Relaxed structures: I-4 Ni3P(101) on Pnma ScAlO3(110)

2 cells of Ni3P(101) on 2 of ScAlO3(110), with [010] along [1-10]; the film is strained by +0.4% and +0.1% in the plane and −0.2% along its normal. The learned potential PET-MAD placed the film on the substrate, for up to three pairs of terminations. DFT then relaxed up to 6 Å on each side of the interface, with the rest of the substrate held and the rest of the film rigid, and the same atoms of each slab alone.

The interface (Al36Ni72O108P24Sc36), relaxed in r2SCAN+rVV10:
276
Lattice="0 8.8816 0 -9.8511 0 0 0 0 44.8" pbc="T T F"
O -7.629 8.846 6.833
O -2.704 8.846 6.833
Sc -7.193 1.879 7.017
Sc -2.268 1.879 7.017
O -5.219 1.795 7.178
O -0.294 1.795 7.178
O -6.582 3.928 7.45
O -1.657 3.928 7.45
Al -5.014 3.369 8.172
Al -0.088 3.369 8.172
Al -7.407 7.834 8.203
Al -2.482 7.834 8.203
O -8.303 2.369 8.668
O -3.377 2.369 8.668
O -9.25 4.911 8.806
O -4.324 4.911 8.806
Sc -9.705 0.689 8.901
Sc -4.78 0.689 8.901
O -6.554 6.521 9.009
O -1.628 6.521 9.009
O -8.952 7.657 9.071
O -4.027 7.657 9.071
Sc -7.328 4.582 9.227
Sc -2.403 4.582 9.227
O -6.744 0.279 9.292
O -1.819 0.279 9.292
O -5.816 2.71 9.672
O -0.89 2.71 9.672
Al -4.953 6.27 9.98
Al -0.028 6.27 9.98
Al -7.369 1.861 10.254
Al -2.444 1.861 10.254
O -8.858 0.883 10.76
O -3.933 0.883 10.76
O -7.977 3.455 11.011
O -3.052 3.455 11.011
Sc -7.499 7.919 10.964
Sc -2.574 7.919 10.964
O -5.878 5.014 11.117
O -0.952 5.014 11.117
O -8.378 6.071 11.2
O -3.452 6.071 11.2
O -5.524 7.622 11.355
O -0.599 7.622 11.355
Sc -5.017 3.153 11.542
Sc -0.091 3.153 11.542
O -6.433 1.281 11.733
O -1.508 1.281 11.733
Al -7.391 4.788 12.206
Al -2.465 4.788 12.206
Al -4.928 0.325 12.262
Al -0.003 0.325 12.262
O -8.329 8.266 12.816
O -3.404 8.266 12.816
Sc -9.747 6.443 13.009
Sc -4.822 6.443 13.009
O -9.266 1.919 13.123
O -4.34 1.919 13.123
O -6.447 3.487 13.282
O -1.522 3.487 13.282
O -8.91 4.528 13.327
O -3.984 4.528 13.327
O -6.803 6.096 13.486
O -1.878 6.096 13.486
Sc -7.285 1.573 13.6
Sc -2.359 1.573 13.6
O -5.867 8.63 13.793
O -0.941 8.63 13.793
Al -4.926 3.24 14.361
Al 0 3.24 14.361
Al -7.388 7.68 14.361
Al -2.463 7.68 14.361
O -8.91 6.73 14.928
O -3.984 6.73 14.928
Sc -7.492 4.907 15.122
Sc -2.567 4.907 15.122
O -7.973 0.383 15.235
O -3.048 0.383 15.235
O -5.867 1.951 15.394
O -0.941 1.951 15.394
O -8.329 2.992 15.44
O -3.404 2.992 15.44
O -5.511 4.56 15.599
O -0.585 4.56 15.599
Sc -5.029 0.036 15.712
Sc -0.104 0.036 15.712
O -6.447 7.094 15.905
O -1.522 7.094 15.905
Al -7.388 1.703 16.473
Al -2.463 1.703 16.473
Al -4.926 6.144 16.473
Al 0 6.144 16.473
O -8.329 5.194 17.041
O -3.404 5.194 17.041
Sc -9.747 3.37 17.234
Sc -4.822 3.37 17.234
O -9.266 7.729 17.347
O -4.34 7.729 17.347
O -6.447 0.415 17.506
O -1.522 0.415 17.506
O -8.91 1.456 17.552
O -3.984 1.456 17.552
O -6.803 3.023 17.711
O -1.878 3.023 17.711
Sc -7.285 7.382 17.824
Sc -2.359 7.382 17.824
O -5.867 5.558 18.018
O -0.941 5.558 18.018
Al -4.926 0.167 18.585
Al 0 0.167 18.585
Al -7.388 4.608 18.585
Al -2.463 4.608 18.585
O -8.91 3.658 19.153
O -3.984 3.658 19.153
Sc -7.492 1.834 19.346
Sc -2.567 1.834 19.346
O -7.973 6.193 19.46
O -3.048 6.193 19.46
O -5.867 7.76 19.619
O -0.941 7.76 19.619
O -8.329 8.802 19.664
O -3.404 8.802 19.664
O -5.511 1.488 19.823
O -0.585 1.488 19.823
Sc -5.029 5.846 19.937
Sc -0.104 5.846 19.937
O -6.447 4.022 20.13
O -1.522 4.022 20.13
Al -4.924 3.078 20.691
Al -0.003 3.08 20.706
Al -7.39 7.502 20.7
Al -2.462 7.492 20.719
O -3.419 2.119 21.227
O -8.324 2.146 21.256
Sc -9.769 0.257 21.411
Sc -4.807 0.255 21.404
O -9.246 4.654 21.592
O -4.353 4.654 21.592
O -1.475 6.217 21.702
O -6.435 6.218 21.776
O -8.899 7.263 21.779
O -3.986 7.258 21.806
O -6.776 8.835 21.907
O -1.888 8.822 21.904
Sc -7.284 4.322 22.007
Sc -2.356 4.371 22.035
O -5.919 2.519 22.22
O -0.959 2.49 22.217
Al -7.394 1.53 22.741
Al -2.46 1.52 22.706
Al -0.003 5.995 22.925
Al -4.902 5.973 22.967
O -8.88 0.577 23.277
O -4.033 0.685 23.289
Sc -7.425 7.646 23.528
O -3.044 3.118 23.645
Sc -2.556 7.641 23.648
O -8.023 3.08 23.845
O -0.945 4.672 23.833
O -3.29 5.703 23.845
O -5.843 4.588 23.902
O -8.242 5.762 23.856
Sc -4.933 2.684 24.042
O -5.547 7.341 24.11
O -0.627 7.328 24.052
O -1.527 0.925 24.25
Sc -0.288 2.758 24.191
O -6.435 0.99 24.324
Al -9.847 8.866 24.686
Al -7.394 4.554 24.752
Al -4.863 8.876 24.805
Al -2.454 4.444 24.857
O -8.306 8.123 25.42
O -3.31 8.217 25.435
O -9.435 1.529 25.689
O -4.497 1.583 25.783
O -1.636 3.126 25.815
Sc -7.495 1.789 25.881
Sc -2.484 1.125 26.098
O -7.423 3.803 26.325
P -3.837 4.371 26.966
P -8.555 8.044 27.038
Ni -5.867 3.905 27.419
Ni -0.834 7.915 27.465
Ni -9.665 1.277 27.632
Ni -2.264 5.787 27.708
Ni -1.979 3.252 27.814
Ni -4.731 6.085 27.934
Ni -7.335 0.702 28.034
Ni -4.138 1.954 28.005
Ni -6.705 7.341 28.023
Ni -8.408 3.645 28.2
Ni -8.874 6.273 28.218
Ni -3.363 8.097 28.35
P -5.331 0.211 28.611
P -0.483 4.758 28.574
Ni -1.716 0.719 29.11
Ni -4.236 4.104 29.303
Ni -6.688 5.117 29.291
Ni -6.236 2.424 29.406
P -8.392 1.865 29.508
Ni -9.182 8.561 29.457
P -3.371 6.311 29.614
Ni -1.219 6.852 29.585
P -2.755 2.49 29.76
Ni -0.411 2.902 29.795
P -7.653 6.938 29.971
Ni -5.265 7.357 30.016
Ni -4.239 0.949 30.393
Ni -2.072 4.638 30.386
Ni -6.964 0.208 30.467
Ni -9.186 5.332 30.461
P -5.794 3.947 30.942
P -0.905 8.485 30.971
Ni -7.903 3.406 31.075
Ni -2.978 7.897 31.127
Ni -9.2 1.197 31.508
Ni -4.27 5.557 31.526
Ni -1.84 1.515 31.559
Ni -6.748 5.915 31.649
Ni -3.737 3.18 31.719
Ni -8.716 7.666 31.788
Ni -5.844 1.913 32.004
Ni -0.934 6.335 32.028
Ni -0.475 3.71 32.191
Ni -5.385 8.187 32.271
P -7.316 0.392 32.635
P -2.391 4.833 32.635
Ni -3.618 0.634 33.075
Ni -8.544 5.075 33.075
Ni -6.097 4.122 33.197
Ni -1.172 8.563 33.197
Ni -8.096 2.44 33.329
Ni -3.17 6.881 33.329
P -0.407 1.879 33.392
P -5.333 6.32 33.392
P -4.577 2.491 33.751
Ni -2.31 2.904 33.77
P -9.502 6.931 33.751
Ni -7.236 7.345 33.77
Ni -8.884 0.241 34.297
Ni -6.101 0.939 34.345
Ni -3.958 4.681 34.297
Ni -1.176 5.38 34.345
P -7.672 3.981 34.827
P -2.747 8.422 34.827
Ni -9.781 3.436 34.96
Ni -4.856 7.877 34.96
Ni -1.236 1.161 35.315
Ni -6.162 5.602 35.315
Ni -3.699 1.469 35.455
Ni -8.624 5.91 35.455
Ni -5.661 3.188 35.558
Ni -0.736 7.629 35.558
Ni -7.772 1.944 35.873
Ni -2.846 6.384 35.873
Ni -2.297 3.629 36.117
Ni -7.223 8.069 36.117
P -9.19 0.392 36.504
P -4.265 4.833 36.504
Ni -5.531 0.733 36.823
Ni -0.606 5.173 36.823
Ni -8.134 4.099 37.015
Ni -3.209 8.539 37.015
Ni -0.203 2.435 37.136
Ni -5.129 6.876 37.136
P -2.354 1.789 37.362
P -7.28 6.23 37.362
Ni -4.225 2.842 37.552
Ni -9.151 7.283 37.552
P -6.51 2.491 37.71
P -1.584 6.932 37.71
Ni -0.995 0.153 37.832
Ni -5.92 4.593 37.832
Ni -7.758 0.741 38.006
Ni -2.833 5.182 38.006
